Relaxed structures: AgAl2S3I

In AgAl2S3I, every S atom was replaced by O, Se or Te. Each began in the structure of AgAl2S3I, and the atoms and the lattice relaxed within its symmetry.

AgAl2S3I (Cm), relaxed in r2SCAN (our DFT code):
{"group": "Cm", "cell": {"a": 12.821, "b": 3.748, "c": 7.257, "beta": 98.69}, "sites": [["Ag", "2a", 0.498, 0.5, 0.9916], ["Al", "2a", 0.0115, 0.5, 0.4829], ["Al", "2a", 0.2634, 0, 0.7078], ["I", "2a", 0.2234, 0, 0.039], ["S", "2a", 0.1952, 0.5, 0.5469], ["S", "2a", 0.4398, 0, 0.7497], ["S", "2a", 0.4627, 0.5, 0.3217]]}

AgAl2S3I (Cm), relaxed in OFR2 (VASP):
{"group": "Cm", "cell": {"a": 12.731, "b": 3.721, "c": 7.149, "beta": 99.08}, "sites": [["Ag", "2a", 0.0008, 0, 0.9942], ["Al", "2a", 0.0111, 0.5, 0.4825], ["Al", "2a", 0.2637, 0, 0.7075], ["I", "2a", 0.2239, 0, 0.0426], ["S", "2a", 0.1959, 0.5, 0.5394], ["S", "2a", 0.4415, 0, 0.7544], ["S", "2a", 0.4573, 0.5, 0.3192]]}

AgAl2O3I (Cm), relaxed in PBEsol (Quantum ESPRESSO):
{"group": "Cm", "cell": {"a": 10.723, "b": 3.246, "c": 6.397, "beta": 100.48}, "sites": [["Ag", "2a", 0.4757, 0.5, 0.9816], ["Al", "2a", 0.0137, 0.5, 0.477], ["Al", "2a", 0.2554, 0, 0.6682], ["I", "2a", 0.2414, 0, 0.0753], ["O", "2a", 0.0069, 0, 0.3649], ["O", "2a", 0.1841, 0.5, 0.5991], ["O", "2a", 0.4168, 0, 0.6735]]}

AgAl2O3I (Cm), relaxed in OFR2 (VASP):
{"group": "Cm", "cell": {"a": 10.749, "b": 3.252, "c": 6.377, "beta": 100.27}, "sites": [["Ag", "2a", 0.4769, 0.5, 0.9813], ["Al", "2a", 0.0137, 0.5, 0.4776], ["Al", "2a", 0.2552, 0, 0.6683], ["I", "2a", 0.2414, 0, 0.0748], ["O", "2a", 0.0061, 0, 0.3653], ["O", "2a", 0.1841, 0.5, 0.5977], ["O", "2a", 0.4165, 0, 0.6746]]}

AgAl2Se3I (Cm), relaxed in PBEsol (Quantum ESPRESSO):
{"group": "Cm", "cell": {"a": 13.217, "b": 3.883, "c": 7.358, "beta": 99.23}, "sites": [["Ag", "2a", 0.009, 0, 0.9999], ["Al", "2a", 0.01, 0.5, 0.4826], ["Al", "2a", 0.263, 0, 0.7123], ["I", "2a", 0.222, 0, 0.0377], ["Se", "2a", 0.1981, 0.5, 0.5273], ["Se", "2a", 0.4451, 0, 0.7686], ["Se", "2a", 0.4468, 0.5, 0.3111]]}

AgAl2Se3I (Cm), relaxed in OFR2 (VASP):
{"group": "Cm", "cell": {"a": 13.233, "b": 3.88, "c": 7.407, "beta": 99.18}, "sites": [["Ag", "2a", 0.0084, 0, 0.0014], ["Al", "2a", 0.0101, 0.5, 0.4837], ["Al", "2a", 0.263, 0, 0.7114], ["I", "2a", 0.2221, 0, 0.0341], ["Se", "2a", 0.1978, 0.5, 0.5288], ["Se", "2a", 0.4445, 0, 0.7664], ["Se", "2a", 0.4482, 0.5, 0.3139]]}

AgAl2Te3I (Cm), relaxed in PBEsol (Quantum ESPRESSO):
{"group": "Cm", "cell": {"a": 14.077, "b": 4.21, "c": 7.753, "beta": 99.1}, "sites": [["Ag", "2a", 0.0144, 0, 0.9985], ["Al", "2a", 0.0094, 0.5, 0.4823], ["Al", "2a", 0.2617, 0, 0.7219], ["I", "2a", 0.2165, 0, 0.0284], ["Te", "2a", 0.2011, 0.5, 0.5226], ["Te", "2a", 0.4419, 0.5, 0.3014], ["Te", "2a", 0.449, 0, 0.7845]]}

AgAl2Te3I (Cm), relaxed in OFR2 (VASP):
{"group": "Cm", "cell": {"a": 14.104, "b": 4.202, "c": 7.78, "beta": 99.14}, "sites": [["Ag", "2a", 0.014, 0, 0.9995], ["Al", "2a", 0.0094, 0.5, 0.483], ["Al", "2a", 0.2617, 0, 0.7214], ["I", "2a", 0.2168, 0, 0.0262], ["Te", "2a", 0.2005, 0.5, 0.5239], ["Te", "2a", 0.4432, 0.5, 0.3028], ["Te", "2a", 0.4484, 0, 0.7828]]}

AgAl2Se3I (Cm), held on the lattice of AgAl2S3I, relaxed in r2SCAN (our DFT code):
{"group": "Cm", "cell": {"a": 12.82, "b": 3.748, "c": 7.257, "beta": 98.69}, "sites": [["Ag", "2a", 0.0107, 0, 0.011], ["Al", "2a", 0.0094, 0.5, 0.4812], ["Al", "2a", 0.263, 0, 0.709], ["I", "2a", 0.2258, 0, 0.0393], ["Se", "2a", 0.1992, 0.5, 0.5169], ["Se", "2a", 0.4389, 0.5, 0.3142], ["Se", "2a", 0.447, 0, 0.7681]]}

AgAl2Se3I (Cm), held on the lattice of AgAl2S3I, relaxed in PBEsol (Quantum ESPRESSO):
{"group": "Cm", "cell": {"a": 12.746, "b": 3.726, "c": 7.087, "beta": 99.23}, "sites": [["Ag", "2a", 0.0138, 0, 0.0163], ["Al", "2a", 0.0094, 0.5, 0.481], ["Al", "2a", 0.2632, 0, 0.7061], ["I", "2a", 0.2266, 0, 0.0444], ["Se", "2a", 0.1997, 0.5, 0.5046], ["Se", "2a", 0.4325, 0.5, 0.3115], ["Se", "2a", 0.4488, 0, 0.7758]]}

AgAl2Se3I (Cm), held on the lattice of AgAl2S3I, relaxed in OFR2 (VASP):
{"group": "Cm", "cell": {"a": 12.731, "b": 3.721, "c": 7.149, "beta": 99.08}, "sites": [["Ag", "2a", 0.0132, 0, 0.0167], ["Al", "2a", 0.009, 0.5, 0.4814], ["Al", "2a", 0.2634, 0, 0.7062], ["I", "2a", 0.2265, 0, 0.0408], ["Se", "2a", 0.1993, 0.5, 0.508], ["Se", "2a", 0.434, 0.5, 0.313], ["Se", "2a", 0.4486, 0, 0.7734]]}
